Relaxed structures: Fm-3m Ir(110) on Pm-3m VIr3(110)

2 cells of Ir(110) on 1 of VIr3(110), with [001] along [001]; the film is strained by −0.9% and −0.9% in the plane and +0.7% along its normal. The learned potential PET-MAD placed the film on the substrate, for up to three pairs of terminations. DFT then relaxed up to 6 Å on each side of the interface, with the rest of the substrate held and the rest of the film rigid, and the same atoms of each slab alone.

The interface (33 Ir and 5 V atoms), relaxed in r2SCAN+rVV10:
38
Lattice="3.7997 0 0 0 5.3735 0 0 0 38.4" pbc="T T F"
Ir 1.902 1.296 7.137
Ir 1.904 4.08 7.139
V 0.003 0 8.262
Ir 0.002 2.688 8.407
Ir 1.901 1.347 9.737
Ir 1.899 4.025 9.74
V 0.003 2.685 11.026
Ir 0.001 0.001 11.081
Ir 1.9 1.343 12.404
Ir 1.9 4.03 12.404
V 0 0 13.748
Ir 0 2.687 13.748
Ir 1.899 1.346 15.1
Ir 1.899 4.028 15.1
Ir 0 0 16.425
V 0.001 2.687 16.44
Ir 1.899 1.343 17.781
Ir 1.899 4.03 17.781
V 0.001 0.001 19.122
Ir 0 2.687 19.088
Ir 1.899 1.321 20.448
Ir 1.899 4.053 20.448
Ir 0 0 21.807
Ir 3.799 2.687 21.87
Ir 1.9 1.344 23.177
Ir 1.899 4.029 23.176
Ir 0 0 24.573
Ir 0 2.687 24.553
Ir 1.9 1.343 25.935
Ir 1.9 4.03 25.935
Ir 0 0 27.258
Ir 0 2.687 27.258
Ir 1.901 1.343 28.644
Ir 1.901 4.029 28.644
Ir 0.003 -0.001 30.045
Ir 0.003 2.686 30.045
Ir 1.904 1.343 31.259
Ir 1.904 4.03 31.259

The slab of Pm-3m VIr3(110) alone (15 Ir and 5 V atoms), relaxed in r2SCAN+rVV10:
20
Lattice="3.7997 0 0 0 5.3735 0 0 0 25.6" pbc="T T F"
Ir 1.902 1.296 6.874
Ir 1.904 4.08 6.875
V 0.003 0 7.999
Ir 0.002 2.688 8.144
Ir 1.901 1.347 9.474
Ir 1.899 4.025 9.477
Ir 0.001 0.001 10.818
V 0.003 2.685 10.763
Ir 1.9 1.343 12.141
Ir 1.9 4.03 12.141
V 0 0 13.484
Ir 0 2.687 13.484
Ir 1.899 1.346 14.838
Ir 1.899 4.028 14.838
Ir 3.799 0.001 16.177
V 0.001 2.686 16.151
Ir 1.898 1.331 17.611
Ir 1.898 4.043 17.611
V 3.799 5.373 18.624
Ir 3.798 2.687 18.726

The strained slab of Fm-3m Ir(110) alone (18 Ir atoms), relaxed in r2SCAN+rVV10:
18
Lattice="3.7997 0 0 0 5.3735 0 0 0 24" pbc="T T F"
Ir 1.898 1.346 6.672
Ir 1.898 4.033 6.672
Ir 3.798 0.003 7.889
Ir 3.798 2.689 7.889
Ir 1.898 1.346 9.3
Ir 1.898 4.033 9.3
Ir 3.798 0.002 10.649
Ir 3.798 2.689 10.649
Ir 1.898 1.346 12.008
Ir 1.898 4.033 12.008
Ir 3.798 0.003 13.331
Ir 3.798 2.689 13.331
Ir 1.9 1.345 14.717
Ir 1.9 4.032 14.717
Ir 0.002 0.002 16.118
Ir 0.002 2.689 16.118
Ir 1.903 1.345 17.332
Ir 1.903 4.032 17.332

The interface (33 Ir and 5 V atoms), relaxed in r2SCAN+rVV10:
38
Lattice="3.7997 0 0 0 5.3735 0 0 0 38.4" pbc="T T F"
Ir 3.798 5.37 7.143
V 0.002 2.692 7.233
Ir 1.899 1.35 8.277
Ir 1.899 4.021 8.277
V 0.002 0.001 9.702
Ir 3.799 2.687 9.697
Ir 1.9 1.342 11.033
Ir 1.899 4.031 11.035
Ir 0 0 12.383
V 0 2.687 12.383
Ir 1.9 1.343 13.727
Ir 1.9 4.03 13.727
Ir 0 2.687 15.032
V 0 0.001 15.095
Ir 1.9 1.342 16.403
Ir 1.9 4.032 16.402
Ir 0 0 17.738
V 0 2.688 17.802
Ir 1.9 1.366 19.073
Ir 1.9 4.008 19.073
Ir 0 2.687 20.422
Ir 0 0.001 20.501
Ir 1.9 1.345 21.824
Ir 1.9 4.029 21.824
Ir 0 0.001 23.183
Ir 0 2.688 23.2
Ir 1.9 1.34 24.558
Ir 1.9 4.035 24.558
Ir 0 0.001 25.931
Ir 0 2.687 25.931
Ir 1.9 1.344 27.254
Ir 1.9 4.031 27.254
Ir 0.001 0 28.64
Ir 0.001 2.686 28.64
Ir 1.903 1.343 30.041
Ir 1.903 4.03 30.041
Ir 0.005 0 31.255
Ir 0.005 2.687 31.255

The slab of Pm-3m VIr3(110) alone (15 Ir and 5 V atoms), relaxed in r2SCAN+rVV10:
20
Lattice="3.7997 0 0 0 5.3735 0 0 0 25.6" pbc="T T F"
Ir 3.798 5.37 6.875
V 0.002 2.692 6.965
Ir 1.899 1.35 8.009
Ir 1.899 4.021 8.009
V 0.002 0.001 9.434
Ir 3.799 2.687 9.429
Ir 1.9 1.342 10.765
Ir 1.899 4.031 10.767
Ir 0 0 12.115
V 0 2.687 12.115
Ir 1.9 1.343 13.459
Ir 1.9 4.03 13.459
Ir 0 2.687 14.764
V 0 5.373 14.828
Ir 1.9 1.335 16.118
Ir 1.9 4.038 16.118
Ir 0 0 17.465
V 0 2.687 17.577
Ir 1.9 1.397 18.719
Ir 1.9 3.977 18.719
